Relaxed surfaces of V12Al3C8 (P63/mcm)

Miller indices refer to the conventional cell with roughly a = 5.0 Å, c = 22.6 Å. A slab's termination, or an adsorbate's site, needn't be the most stable one. Unless it was free, the lattice is the bulk crystal's, which may come from another functional.

A (11-22) slab (30 Al, 80 C and 120 V atoms), relaxed in r2SCAN:
230
Lattice="8.7202 0 0 0 23.1512 0 0 0 28.5268" pbc="T T F"
Al 0 5.063 7.411
Al 2.915 5.038 7.454
Al 5.805 5.038 7.454
V 1.412 2.816 7.881
V 4.36 2.807 7.929
V 7.308 2.816 7.881
C 0 1.452 8.13
C 2.9 1.54 8.179
C 5.82 1.54 8.179
V 1.402 12.148 8.224
V 7.318 12.148 8.224
V 0 9.616 8.496
V 1.457 6.938 8.709
V 7.263 6.938 8.709
V 4.36 6.892 8.799
V 4.36 0.214 8.93
V 1.534 0.334 8.879
V 7.187 0.334 8.879
C 0 13.259 8.992
C 2.817 13.084 9.08
C 5.903 13.084 9.08
C 2.86 21.992 9.25
C 5.86 21.992 9.25
C 1.496 10.52 9.256
C 7.224 10.52 9.256
C 2.931 7.933 9.558
C 5.789 7.933 9.558
C 0 7.991 9.581
Al 4.36 4.547 9.899
Al 1.426 4.576 9.872
Al 7.295 4.576 9.872
V 1.573 20.685 10.042
V 7.148 20.685 10.042
V 4.36 20.779 9.986
V 0 2.259 10.115
V 4.36 13.759 10.057
V 2.911 2.304 10.157
V 5.809 2.304 10.157
V 1.431 13.93 10.181
V 7.289 13.93 10.181
C 0 19.36 10.334
V 0 11.612 10.381
C 2.913 19.326 10.372
C 5.807 19.326 10.372
V 2.783 11.494 10.475
V 5.937 11.494 10.475
V 1.591 8.93 10.569
V 7.129 8.93 10.569
C 1.46 1.035 10.719
C 4.36 1.021 10.712
C 7.26 1.035 10.719
V 4.36 8.852 10.78
V 1.441 18.146 11.035
V 7.279 18.146 11.035
V 2.905 6.467 11.088
V 5.815 6.467 11.088
V 0 6.601 11.071
V 4.36 18.213 11.053
V 2.853 22.858 11.243
V 5.867 22.858 11.243
Al 2.936 15.852 11.322
Al 5.784 15.852 11.322
Al 0 15.873 11.395
V 0 22.865 11.377
C 4.36 12.448 11.463
C 1.456 12.475 11.533
C 7.264 12.475 11.533
C 2.9 9.935 11.768
C 5.82 9.935 11.768
C 1.45 21.496 11.811
C 7.27 21.496 11.811
C 1.448 7.433 12.098
C 4.36 7.414 12.107
C 7.272 7.433 12.098
Al 0 4.05 12.228
Al 2.922 4.031 12.272
Al 5.798 4.031 12.272
V 0 20.147 12.266
V 2.833 20.129 12.418
V 5.887 20.129 12.418
V 4.36 1.705 12.564
V 1.454 1.782 12.572
V 7.266 1.782 12.572
V 0 13.3 12.602
V 2.926 13.376 12.572
V 5.794 13.376 12.572
V 4.36 10.974 12.75
C 1.453 18.802 12.914
C 4.36 18.795 12.905
C 7.267 18.802 12.914
V 1.56 10.95 12.952
V 7.161 10.95 12.952
V 2.809 8.39 13.103
V 5.912 8.39 13.103
C 0 0.515 13.166
C 2.907 0.511 13.161
C 5.814 0.511 13.161
V 0 8.336 13.289
V 1.463 5.945 13.495
V 7.257 5.945 13.495
V 4.36 6.017 13.527
V 2.902 17.532 13.498
V 5.819 17.532 13.498
V 0 17.605 13.514
V 1.538 22.347 13.671
V 7.182 22.347 13.671
Al 1.441 15.284 13.798
Al 4.36 15.283 13.844
Al 7.279 15.284 13.798
V 4.36 22.321 13.84
C 0 11.91 13.971
C 2.917 11.911 13.966
C 5.804 11.911 13.966
C 1.457 9.386 14.263
C 7.263 9.386 14.263
C 2.903 20.962 14.263
C 5.818 20.962 14.263
C 0 6.862 14.555
C 2.917 6.861 14.56
C 5.804 6.861 14.56
Al 1.441 3.488 14.728
Al 4.36 3.489 14.683
Al 7.279 3.488 14.728
V 4.36 19.602 14.687
V 1.538 19.576 14.856
V 7.182 19.576 14.856
V 0 1.167 15.013
V 2.902 1.24 15.029
V 5.819 1.24 15.029
V 1.463 12.827 15.032
V 4.36 12.754 15
V 7.257 12.827 15.032
V 0 10.436 15.238
V 2.809 10.381 15.424
V 5.912 10.381 15.424
C 0 18.256 15.361
C 2.907 18.26 15.366
C 5.814 18.26 15.366
V 1.56 7.821 15.575
V 7.161 7.821 15.575
C 1.453 23.121 15.613
C 4.36 23.128 15.621
C 7.267 23.121 15.613
V 4.36 7.797 15.777
V 0 5.472 15.925
V 2.926 5.396 15.955
V 5.794 5.396 15.955
V 1.454 16.989 15.954
V 7.266 16.989 15.954
V 4.36 17.067 15.963
V 2.833 21.794 16.109
V 5.887 21.794 16.109
Al 0 14.722 16.299
Al 2.922 14.74 16.255
Al 5.798 14.74 16.255
V 0 21.776 16.261
C 1.448 11.339 16.429
C 7.272 11.339 16.429
C 4.36 11.358 16.419
C 1.45 20.427 16.715
C 7.27 20.427 16.715
C 2.9 8.837 16.759
C 5.82 8.837 16.759
C 1.456 6.297 16.994
C 7.264 6.297 16.994
Al 0 2.899 17.131
C 4.36 6.324 17.064
V 0 19.058 17.15
Al 2.936 2.92 17.205
Al 5.784 2.92 17.205
V 2.853 19.065 17.284
V 5.867 19.065 17.284
V 2.905 12.304 17.439
V 5.815 12.304 17.439
V 1.441 0.625 17.492
V 4.36 0.558 17.474
V 7.279 0.625 17.492
V 0 12.171 17.456
V 4.36 9.92 17.747
C 1.46 17.737 17.808
C 7.26 17.737 17.808
C 4.36 17.751 17.815
V 1.591 9.842 17.957
V 7.129 9.842 17.957
V 0 7.159 18.146
V 2.783 7.278 18.052
V 5.937 7.278 18.052
C 0 22.563 18.193
C 2.913 22.597 18.154
C 5.807 22.597 18.154
V 1.431 4.841 18.346
V 7.289 4.841 18.346
V 0 16.513 18.412
V 2.911 16.468 18.37
V 5.809 16.468 18.37
V 4.36 5.013 18.47
V 4.36 21.144 18.541
V 1.573 21.238 18.485
V 7.148 21.238 18.485
Al 4.36 14.224 18.628
Al 1.426 14.196 18.655
Al 7.295 14.196 18.655
C 0 10.78 18.946
C 2.931 10.839 18.969
C 5.789 10.839 18.969
C 1.496 8.252 19.27
C 7.224 8.252 19.27
C 2.86 19.931 19.277
C 5.86 19.931 19.277
C 2.817 5.687 19.446
C 5.903 5.687 19.446
C 0 5.512 19.534
V 1.534 18.438 19.648
V 7.187 18.438 19.648
V 4.36 18.558 19.597
V 4.36 11.88 19.728
V 1.457 11.834 19.818
V 7.263 11.834 19.818
V 0 9.156 20.031
V 1.402 6.624 20.303
V 7.318 6.624 20.303
C 2.9 17.232 20.348
C 5.82 17.232 20.348
C 0 17.32 20.397
V 1.412 15.956 20.646
V 4.36 15.965 20.598
V 7.308 15.956 20.646
Al 0 13.709 21.115
Al 2.915 13.734 21.073
Al 5.805 13.734 21.073

A (11-25) slab (30 Al, 80 C and 120 V atoms), relaxed in r2SCAN with the first 94 atoms held:
230
Lattice="8.7202 0 0 4.3601 25.8661 0 0 0 26.7892" pbc="T T F"
C 2.907 7.421 11.195
C 5.813 7.421 11.195
C 4.36 9.933 11.633
C 7.268 9.932 11.634
C 10.173 9.932 11.634
V 1.453 3.115 11.678
V 7.267 3.115 11.678
V 4.36 3.181 11.715
V 4.36 23.981 11.775
V 7.267 24.048 11.812
V 10.174 24.048 11.812
V 2.812 5.554 12.014
V 5.908 5.554 12.014
C 5.813 22.661 12
C 8.72 22.661 12.001
C 11.628 22.661 12
Al 1.434 0.438 12.121
Al 7.286 0.438 12.121
Al 4.36 0.455 12.092
V 7.172 21.253 12.114
V 10.268 21.253 12.114
V 8.72 5.474 12.157
V 4.36 18.31 12.333
C 5.813 19.741 12.295
C 11.627 19.741 12.295
V 4.36 21.173 12.257
V 4.36 8.143 12.433
Al 2.926 13.178 12.469
Al 5.794 13.178 12.469
Al 8.72 13.162 12.498
V 7.172 18.23 12.476
V 10.268 18.23 12.476
V 1.548 8.063 12.576
V 7.172 8.063 12.576
C 2.907 16.821 12.59
C 5.813 16.821 12.59
C 8.72 16.822 12.589
V 7.267 15.435 12.778
V 10.174 15.435 12.778
V 4.36 15.502 12.815
V 8.72 10.435 12.875
V 2.907 10.502 12.912
V 5.813 10.502 12.912
C 2.907 3.685 12.956
C 5.813 3.685 12.956
C 8.72 3.684 12.957
C 1.453 6.196 13.395
C 7.267 6.196 13.395
C 2.907 8.707 13.833
C 5.813 8.707 13.833
C 8.72 8.708 13.832
V 2.907 1.89 13.878
V 5.813 1.89 13.878
V 8.72 1.956 13.915
V 5.813 22.823 14.011
V 8.72 22.756 13.974
V 11.627 22.823 14.011
V 1.548 4.329 14.213
V 7.172 4.329 14.213
C 4.36 21.436 14.2
C 7.268 21.436 14.199
C 10.173 21.436 14.199
V 5.908 20.028 14.313
V 11.532 20.028 14.313
Al 4.36 25.096 14.292
Al 7.286 25.08 14.321
Al 10.154 25.08 14.321
V 4.36 4.249 14.357
V 8.72 17.085 14.532
C 7.267 18.516 14.494
C 10.174 18.516 14.494
V 8.72 19.948 14.457
V 8.72 6.918 14.632
Al 4.36 11.937 14.697
Al 7.286 11.953 14.668
Al 10.154 11.953 14.668
V 5.908 17.005 14.675
V 11.532 17.005 14.675
V 2.812 6.838 14.775
V 5.908 6.838 14.775
C 4.36 15.597 14.788
C 7.268 15.597 14.789
C 10.173 15.597 14.789
V 2.907 14.21 14.977
V 5.813 14.21 14.977
V 8.72 14.277 15.014
V 4.36 9.211 15.074
V 7.267 9.277 15.111
V 10.174 9.277 15.111
C 1.453 2.46 15.155
C 4.36 2.459 15.156
C 7.268 2.46 15.155
C 2.907 4.971 15.594
C 5.813 4.971 15.594
V 1.417 5.522 7.411
V 7.304 5.522 7.411
C 8.72 24.991 7.443
V 4.36 5.43 7.503
C 5.818 25.054 7.51
C 11.622 25.054 7.51
V 2.941 0.497 7.568
V 5.78 0.497 7.568
V 8.72 0.476 7.623
Al 1.43 2.804 7.732
Al 4.36 2.774 7.712
Al 7.29 2.804 7.732
C 5.861 22.164 7.788
C 11.579 22.164 7.788
V 8.72 7.979 7.921
V 4.36 23.571 7.866
V 7.188 23.703 7.853
V 10.253 23.703 7.853
C 5.81 19.278 8.116
C 8.72 19.321 8.069
C 11.63 19.278 8.116
V 7.159 20.694 8.181
V 10.281 20.694 8.181
V 4.36 20.801 8.158
V 7.303 10.471 8.341
V 10.138 10.471 8.341
C 2.922 6.131 8.482
C 5.799 6.131 8.482
V 7.289 18.001 8.451
V 10.151 18.001 8.451
V 4.36 18.066 8.483
C 8.72 6.144 8.58
C 1.489 8.659 8.935
C 7.232 8.659 8.935
C 2.834 11.114 9.422
C 5.886 11.114 9.422
C 8.72 11.324 9.366
V 2.909 4.294 9.497
V 5.811 4.294 9.497
V 8.72 4.395 9.542
V 5.803 25.245 9.619
V 8.72 25.211 9.569
V 11.637 25.245 9.619
V 1.575 6.79 9.769
V 7.146 6.79 9.769
C 4.36 23.854 9.802
C 7.258 23.867 9.815
C 10.182 23.867 9.815
Al 2.922 1.66 9.948
Al 5.798 1.66 9.948
Al 8.72 1.686 9.944
V 5.867 22.44 9.939
V 11.574 22.44 9.939
V 4.36 6.679 9.952
C 7.268 20.966 10.105
C 10.172 20.966 10.105
V 8.72 22.405 10.066
Al 7.268 14.469 10.241
Al 10.172 14.469 10.241
V 8.72 19.527 10.164
V 8.72 9.381 10.313
Al 4.36 14.439 10.283
V 5.885 19.472 10.303
V 11.555 19.472 10.303
V 2.798 9.269 10.366
V 5.923 9.269 10.366
C 4.36 18.041 10.398
C 7.271 18.047 10.408
C 10.17 18.047 10.408
V 4.36 11.578 10.55
V 2.897 16.671 10.586
V 5.823 16.671 10.586
V 8.72 16.728 10.626
V 7.283 11.725 10.672
V 10.158 11.725 10.672
C 1.452 4.913 10.766
C 4.36 4.907 10.765
C 7.269 4.913 10.766
C 1.457 7.466 16.012
C 4.36 7.489 16.017
C 7.264 7.466 16.012
V 1.438 0.667 16.113
V 7.283 0.667 16.113
V 4.36 0.814 16.235
V 4.36 21.466 16.156
V 7.29 21.518 16.198
V 10.151 21.518 16.198
V 2.799 3.121 16.424
V 5.921 3.121 16.424
V 7.146 18.798 16.425
V 10.295 18.798 16.425
V 8.72 3.004 16.479
V 4.36 18.683 16.45
C 8.72 20.149 16.538
C 5.808 20.201 16.492
C 11.633 20.201 16.492
Al 5.801 23.78 16.5
Al 8.72 23.829 16.456
Al 11.639 23.78 16.5
V 4.36 15.894 16.728
V 7.185 15.766 16.757
V 10.256 15.766 16.757
C 5.859 17.309 16.81
C 11.581 17.309 16.81
V 4.36 5.728 16.859
Al 2.877 10.814 16.915
Al 5.843 10.814 16.915
V 1.601 5.603 17.041
V 7.119 5.603 17.041
Al 8.72 10.755 16.963
V 4.36 13.11 17.042
V 7.314 13.114 17.027
V 10.126 13.114 17.027
C 2.905 14.402 17.095
C 5.816 14.402 17.095
V 8.72 7.961 17.201
C 8.72 14.489 17.157
V 2.913 8.116 17.276
V 5.807 8.116 17.276
C 8.72 1.054 17.424
C 2.837 1.272 17.366
C 5.883 1.272 17.366
C 1.494 3.723 17.855
C 7.226 3.723 17.855
C 8.72 6.223 18.19
C 2.917 6.306 18.335
C 5.803 6.306 18.335
V 1.42 1.905 18.445
V 7.3 1.905 18.445
V 8.72 4.387 18.862
Al 4.36 9.769 18.902
Al 7.341 9.397 19.005
Al 10.099 9.397 19.005
V 4.36 7.168 19.248
V 1.376 6.821 19.41
V 7.344 6.821 19.41

A (10-16) slab (24 Al, 64 C and 96 V atoms), relaxed in r2SCAN:
184
Lattice="5.0346 0 0 0 34.569 0 0 0 25.8031" pbc="T T F"
C 3.218 3.713 7.313
C 4.334 20.998 7.313
V 3.985 5.426 7.435
V 3.566 22.711 7.435
V 2.507 1.958 7.533
V 0.01 19.242 7.533
Al 3.45 15.409 7.889
Al 4.102 32.694 7.889
C 2.445 6.338 8.026
C 3.966 10.089 7.972
C 0.072 23.622 8.026
C 3.586 27.373 7.972
C 0.837 2.539 8.148
C 1.681 19.823 8.148
V 4.997 11.661 8.194
V 2.555 28.946 8.194
V 1.632 4.454 8.256
V 3.259 8.231 8.27
V 0.885 21.738 8.256
V 4.293 25.516 8.27
V 0.056 0.708 8.389
V 2.462 17.993 8.389
Al 0.834 14.324 8.599
Al 1.683 31.608 8.599
C 1.635 8.955 8.978
V 2.427 10.734 8.982
C 0.882 26.24 8.978
V 0.091 28.019 8.982
C 3.39 1.407 9.147
V 4.304 3.281 9.081
C 4.984 5.207 9.073
V 0.887 7.047 9.115
C 4.162 18.691 9.147
V 3.248 20.565 9.081
C 2.568 22.491 9.073
V 1.63 24.331 9.115
V 0.003 16.878 9.274
V 2.514 34.163 9.274
Al 3.278 13.224 9.544
Al 4.274 30.509 9.544
V 4.999 9.679 9.735
V 2.553 26.964 9.735
V 3.367 6.044 10
C 4.163 7.865 9.969
V 4.185 23.328 10
C 3.389 25.149 9.969
C 0.841 0.304 10.131
C 1.676 17.588 10.131
V 1.639 2.128 10.164
V 0.879 19.413 10.164
V 2.487 15.788 10.312
V 0.03 33.072 10.312
Al 0.807 12.182 10.572
Al 1.711 29.466 10.572
V 2.5 8.6 10.841
V 0.017 25.885 10.841
V 4.145 1.153 10.94
V 0.711 4.897 10.946
C 1.645 6.774 10.904
V 3.407 18.437 10.94
V 1.806 22.182 10.946
C 0.873 24.059 10.904
C 5.027 2.99 10.997
C 2.525 20.274 10.997
C 4.183 16.486 11.059
C 3.369 33.771 11.059
V 5.011 14.652 11.194
V 2.541 31.936 11.194
Al 3.364 11.079 11.492
Al 4.188 28.363 11.492
V 5 7.509 11.733
V 2.552 24.794 11.733
C 4.172 5.668 11.856
C 3.38 22.952 11.856
C 2.516 1.884 11.957
V 3.409 3.718 11.988
C 1.661 15.386 12.042
V 0.72 17.258 11.96
C 0.001 19.169 11.957
V 4.143 21.003 11.988
C 0.856 32.67 12.042
V 1.798 34.543 11.96
V 2.495 13.548 12.161
V 0.022 30.832 12.161
Al 0.8 10.007 12.393
Al 1.718 27.292 12.393
V 2.487 6.347 12.643
V 0.031 23.632 12.643
V 0.889 2.777 12.816
C 1.659 4.571 12.805
V 1.628 20.061 12.816
C 0.858 21.855 12.805
C 4.177 14.287 12.999
V 3.407 16.081 12.987
C 3.375 31.571 12.999
V 4.145 33.365 12.987
V 5.004 12.51 13.161
V 2.548 29.795 13.161
Al 3.317 8.85 13.41
Al 4.235 26.135 13.41
V 5.012 5.31 13.642
V 2.54 22.594 13.642
V 3.237 1.599 13.843
C 4.178 3.472 13.761
V 0.891 15.139 13.815
C 5.033 16.973 13.846
V 4.315 18.884 13.843
C 3.373 20.756 13.761
V 1.626 32.424 13.815
C 2.519 34.258 13.846
C 1.654 13.19 13.947
C 0.863 30.474 13.947
V 2.483 11.348 14.07
V 0.035 28.633 14.07
Al 0.846 7.779 14.311
Al 1.671 25.063 14.311
V 2.494 4.206 14.609
V 0.024 21.49 14.609
C 1.666 2.371 14.744
C 0.851 19.656 14.744
C 2.51 15.868 14.807
C 0.007 33.152 14.807
V 0.89 0.42 14.863
C 4.162 12.083 14.899
V 3.228 13.96 14.857
V 1.628 17.705 14.863
C 3.39 29.368 14.899
V 4.324 31.245 14.857
V 5.017 10.257 14.962
V 2.535 27.542 14.962
Al 3.324 6.676 15.231
Al 4.228 23.96 15.231
V 5.004 3.07 15.492
V 2.548 20.354 15.492
V 4.156 16.729 15.639
V 3.396 34.014 15.639
C 4.193 1.269 15.672
C 3.359 18.554 15.672
C 1.646 10.993 15.834
V 0.849 12.814 15.803
C 0.872 28.277 15.834
V 1.668 30.098 15.803
V 2.482 9.178 16.069
V 0.036 26.463 16.069
Al 0.761 5.633 16.259
Al 1.756 22.918 16.259
V 2.52 1.979 16.529
V 5.032 19.264 16.529
C 1.645 0.166 16.656
V 3.404 11.811 16.688
C 2.467 13.651 16.73
V 1.787 15.577 16.722
C 0.872 17.451 16.656
V 4.148 29.095 16.688
C 0.051 30.935 16.73
V 0.731 32.861 16.722
V 4.944 8.123 16.821
C 4.153 9.902 16.825
V 2.608 25.408 16.821
C 3.399 27.187 16.825
Al 3.351 4.534 17.204
Al 4.201 21.818 17.204
V 4.979 0.865 17.414
V 2.573 18.149 17.414
V 0.742 10.626 17.533
V 4.149 14.404 17.547
V 1.775 27.911 17.533
V 3.403 31.688 17.547
V 2.48 7.196 17.609
V 0.038 24.481 17.609
C 3.354 16.319 17.655
C 4.198 33.603 17.655
C 1.449 8.769 17.831
C 4.963 12.52 17.778
C 1.069 26.053 17.831
C 2.589 29.804 17.778
Al 0.932 3.448 17.915
Al 1.585 20.733 17.915
V 5.025 16.9 18.27
V 2.527 34.184 18.27
V 1.468 13.431 18.368
V 1.049 30.716 18.368
C 0.701 15.144 18.491
C 1.816 32.429 18.491

A (10-14) slab (18 Al, 48 C and 72 V atoms), relaxed in r2SCAN with the first 50 atoms held:
138
Lattice="5.0346 0 0 0 28.5448 0 0 0 24.7403" pbc="T T F"
C 0.839 6.151 10.557
C 4.196 20.423 10.557
V 0 13.512 10.732
V 0 27.785 10.732
Al 4.173 1.808 10.878
Al 0.861 16.081 10.878
V 0 4.376 11.024
V 0 18.649 11.024
C 4.196 11.738 11.199
C 0.839 26.01 11.199
V 4.141 7.023 11.35
V 0.894 21.295 11.35
V 3.247 9.92 11.631
V 1.788 24.192 11.631
C 3.356 5.262 11.709
C 1.679 19.535 11.709
V 2.517 12.624 11.882
V 2.517 26.897 11.882
Al 1.689 0.932 12.013
C 2.517 8.056 12.028
Al 3.345 15.204 12.013
C 2.517 22.329 12.028
V 2.517 3.549 12.221
V 2.517 17.821 12.221
C 1.677 10.85 12.349
C 3.357 25.123 12.349
V 1.623 6.251 12.351
V 3.411 20.523 12.351
C 0.84 4.375 12.859
V 0.894 8.974 12.856
C 4.195 18.647 12.859
V 4.141 23.247 12.856
V 0 11.676 12.986
V 0 25.949 12.986
Al 4.207 0.02 13.194
C 0 7.168 13.179
Al 0.828 14.293 13.194
C 0 21.441 13.179
V 0 2.6 13.325
V 0 16.873 13.325
C 4.196 9.963 13.499
C 0.839 24.235 13.499
V 4.305 5.305 13.576
V 0.73 19.577 13.576
V 3.411 8.202 13.857
V 1.623 22.474 13.857
C 3.356 3.487 14.009
C 1.679 17.759 14.009
V 2.517 10.849 14.183
V 2.517 25.121 14.183
V 2.484 1.663 7.546
Al 1.546 4.258 7.533
V 2.551 15.936 7.546
Al 3.488 18.531 7.533
C 3.545 0.101 7.632
C 1.489 14.374 7.632
V 2.367 6.936 7.716
V 2.668 21.209 7.716
C 0.792 7.945 8.132
V 1.566 9.721 8.068
C 4.242 22.218 8.132
V 3.468 23.994 8.068
V 0.777 12.645 8.305
V 4.258 26.918 8.305
C 5.021 10.73 8.446
C 0.014 25.002 8.446
V 0.024 0.994 8.487
Al 4.118 3.585 8.479
V 5.01 15.267 8.487
Al 0.916 17.858 8.479
V 0.043 6.23 8.799
V 4.992 20.503 8.799
V 4.19 8.894 8.928
C 4.193 13.501 8.851
V 0.844 23.167 8.928
C 0.842 27.773 8.851
C 3.387 7.049 9.405
V 3.446 11.637 9.374
C 1.647 21.322 9.405
V 1.589 25.91 9.374
V 2.511 0.075 9.457
V 2.524 14.347 9.457
C 2.525 9.834 9.726
C 2.509 24.107 9.726
Al 1.68 2.684 9.802
Al 3.355 16.957 9.802
V 2.538 5.282 9.888
V 2.496 19.554 9.888
V 1.809 7.978 10.138
C 1.682 12.619 10.058
V 3.226 22.25 10.138
C 3.352 26.891 10.058
V 0.89 10.845 10.449
V 4.144 25.118 10.449
Al 3.408 13.413 14.348
Al 1.627 27.685 14.348
V 2.501 1.727 14.446
V 2.534 16 14.446
V 1.636 4.394 14.744
C 1.669 9.092 14.672
V 3.399 18.666 14.744
C 3.365 23.364 14.672
C 0.828 2.599 15.147
V 0.734 7.289 15.115
C 4.207 16.871 15.147
V 4.3 21.562 15.115
V 4.977 9.956 15.312
V 0.057 24.228 15.312
C 0.035 5.394 15.494
C 4.999 19.666 15.494
Al 0.836 12.492 15.606
Al 4.199 26.765 15.606
V 5.025 0.875 15.78
V 4.12 3.583 15.809
V 0.01 15.148 15.78
V 0.914 17.855 15.809
C 4.21 8.183 15.88
C 0.825 22.456 15.88
V 3.392 6.293 16.145
V 1.642 20.565 16.145
C 3.364 1.731 16.366
V 2.567 8.91 16.381
C 1.67 16.004 16.366
V 2.468 23.183 16.381
Al 3.379 11.708 16.583
Al 1.655 25.98 16.583
V 2.451 0.036 16.698
C 2.581 4.514 16.75
V 2.583 14.309 16.698
C 2.454 18.786 16.75
V 1.751 2.634 16.876
C 1.817 7.22 16.94
V 3.284 16.906 16.876
C 3.218 21.493 16.94
V 1.041 5.53 17.148
V 3.994 19.802 17.148
C 1.018 0.94 17.422
C 4.017 15.213 17.422

A (11-26) slab (30 Al, 80 C and 120 V atoms), relaxed in r2SCAN with the first 116 atoms held:
230
Lattice="8.7202 0 0 0 27.1802 0 0 0 27.1595" pbc="T T F"
Al 1.434 16.428 11.283
Al 4.36 16.409 11.311
Al 7.286 16.428 11.283
V 0 0.071 11.466
V 2.907 0.135 11.508
V 5.813 0.135 11.508
V 1.453 13.725 11.508
V 4.36 13.661 11.466
V 7.267 13.725 11.508
C 2.907 9.393 11.641
C 5.813 9.393 11.641
V 0 21.553 11.563
C 1.453 22.984 11.641
C 7.267 22.984 11.641
V 2.812 24.505 11.583
V 5.908 24.505 11.583
C 1.453 25.918 11.583
C 4.36 25.917 11.584
C 7.268 25.918 11.583
C 1.453 20.049 11.699
C 4.36 20.05 11.698
C 7.268 20.049 11.699
V 2.812 21.462 11.699
V 5.908 21.462 11.699
V 0 24.414 11.719
V 1.453 5.062 11.774
V 4.36 5.126 11.816
V 7.267 5.062 11.774
V 0 18.716 11.816
V 2.907 18.652 11.774
V 5.813 18.652 11.774
Al 1.434 2.359 11.999
Al 4.36 2.378 11.971
Al 7.286 2.359 11.999
V 2.812 7.467 12.306
V 5.908 7.467 12.306
C 1.453 11.861 12.281
C 4.36 11.862 12.281
C 7.268 11.861 12.281
V 0 7.375 12.442
V 4.36 10.013 12.932
C 0 5.526 13.094
C 2.907 5.527 13.093
C 5.813 5.527 13.093
V 1.548 9.921 13.069
V 7.172 9.921 13.069
Al 0 15.01 13.404
Al 2.926 15.029 13.376
Al 5.794 15.029 13.376
V 0 12.262 13.559
V 2.907 12.326 13.601
V 5.813 12.326 13.601
V 1.453 25.916 13.601
V 4.36 25.852 13.559
V 7.267 25.916 13.601
C 1.453 7.995 13.734
C 7.267 7.995 13.734
V 4.36 20.155 13.656
C 2.907 21.585 13.734
C 5.813 21.585 13.734
V 1.548 23.106 13.676
V 7.172 23.106 13.676
C 0 24.518 13.677
C 2.907 24.519 13.676
C 5.813 24.519 13.676
C 0 18.651 13.791
C 2.907 18.65 13.792
C 5.813 18.65 13.792
V 1.548 20.063 13.792
V 7.172 20.063 13.792
V 4.36 23.015 13.812
V 0 3.727 13.909
V 2.907 3.663 13.867
V 5.813 3.663 13.867
V 1.453 17.254 13.867
V 4.36 17.317 13.909
V 7.267 17.254 13.867
Al 0 0.979 14.064
Al 2.926 0.96 14.092
Al 5.794 0.96 14.092
V 1.548 6.068 14.399
V 7.172 6.068 14.399
C 0 10.463 14.373
C 2.907 10.462 14.374
C 5.813 10.462 14.374
V 4.36 5.977 14.535
V 0 8.614 15.025
C 1.453 4.128 15.186
C 4.36 4.128 15.187
C 7.268 4.128 15.186
V 2.812 8.523 15.162
V 5.908 8.523 15.162
Al 1.434 13.63 15.469
Al 4.36 13.612 15.496
Al 7.286 13.63 15.469
V 1.453 10.927 15.694
V 4.36 10.864 15.651
V 7.267 10.927 15.694
V 0 18.756 15.748
V 0 24.454 15.651
V 2.907 24.517 15.694
V 5.813 24.517 15.694
C 2.907 6.596 15.827
C 5.813 6.596 15.827
C 1.453 20.186 15.827
C 7.267 20.186 15.827
V 2.812 21.707 15.768
V 5.908 21.707 15.768
C 1.453 23.12 15.769
C 4.36 23.119 15.77
C 7.268 23.12 15.769
C 1.453 17.252 15.885
C 4.36 17.252 15.884
C 7.268 17.252 15.885
V 2.812 18.664 15.885
V 5.908 18.664 15.885
C 4.36 1.446 7.231
C 1.458 1.504 7.304
C 7.263 1.504 7.304
C 1.5 25.789 7.345
C 7.22 25.789 7.345
C 1.448 22.899 7.438
C 7.272 22.899 7.438
C 4.36 22.957 7.38
V 0 0.001 7.538
V 2.828 0.13 7.535
V 5.893 0.13 7.535
V 0 2.777 7.52
V 2.941 2.802 7.465
V 5.78 2.802 7.465
V 2.938 21.603 7.65
V 5.782 21.603 7.65
V 2.8 24.297 7.617
V 5.92 24.297 7.617
V 0 24.404 7.606
V 1.414 7.823 7.717
V 7.306 7.823 7.717
V 0 21.66 7.682
Al 1.431 5.086 7.812
Al 4.36 5.053 7.793
Al 7.289 5.086 7.812
V 4.36 7.714 7.8
V 0 10.241 8.435
C 2.922 8.336 8.834
C 5.798 8.336 8.834
C 0 8.353 8.933
V 1.438 12.703 9.083
V 7.283 12.703 9.083
V 1.443 1.514 9.422
V 4.36 1.483 9.368
V 7.277 1.514 9.422
C 0 0.115 9.492
C 2.899 0.124 9.505
C 5.821 0.124 9.505
C 1.496 10.835 9.491
C 7.224 10.835 9.491
V 4.36 22.944 9.49
V 1.506 25.874 9.512
V 7.214 25.874 9.512
C 0 21.414 9.594
C 2.904 21.426 9.619
C 5.816 21.426 9.619
V 1.526 22.874 9.624
V 7.194 22.874 9.624
C 2.906 24.383 9.555
C 5.814 24.383 9.555
V 4.36 25.824 9.634
V 2.909 6.421 9.695
V 5.811 6.421 9.695
V 0 6.525 9.746
V 1.465 20.08 9.714
V 7.255 20.08 9.714
V 4.36 20.149 9.764
Al 0 3.788 9.928
Al 2.923 3.76 9.931
Al 5.798 3.76 9.931
V 1.577 8.893 10.167
V 7.143 8.893 10.167
C 2.851 13.249 10.22
C 5.869 13.249 10.22
C 0 13.45 10.167
V 4.36 8.758 10.343
V 0 11.432 10.924
C 1.452 6.934 11.01
C 4.36 6.924 11.009
C 7.269 6.934 11.01
V 2.808 11.32 10.974
V 5.912 11.32 10.974
V 0 21.619 15.592
V 2.923 15.936 15.783
V 5.797 15.936 15.783
V 0 15.973 15.761
V 1.438 2.27 15.992
V 7.282 2.27 15.992
V 4.36 2.404 16.126
Al 4.36 26.746 16.134
Al 1.438 26.699 16.174
Al 7.283 26.699 16.174
C 1.457 9.04 16.441
C 7.263 9.04 16.441
C 4.36 9.063 16.447
V 2.797 4.686 16.505
V 5.923 4.686 16.505
V 0 4.557 16.555
V 4.36 7.249 17.155
C 0 2.533 17.333
C 2.838 2.766 17.29
C 5.882 2.766 17.29
V 1.618 7.104 17.336
V 7.102 7.104 17.336
Al 2.905 12.267 17.489
Al 5.815 12.267 17.489
Al 0 12.127 17.559
V 0 9.408 17.666
V 2.919 9.588 17.751
V 5.801 9.588 17.751
C 1.496 5.165 17.986
C 7.224 5.165 17.986
V 1.419 3.302 18.419
V 7.301 3.302 18.419
C 0 7.609 18.508
C 2.919 7.732 18.677
C 5.801 7.732 18.677
V 0 5.739 19.04
Al 4.36 11.221 19.503
V 4.36 8.617 19.625
Al 1.39 10.767 19.592
Al 7.33 10.767 19.592
V 1.354 8.173 19.773
V 7.366 8.173 19.773
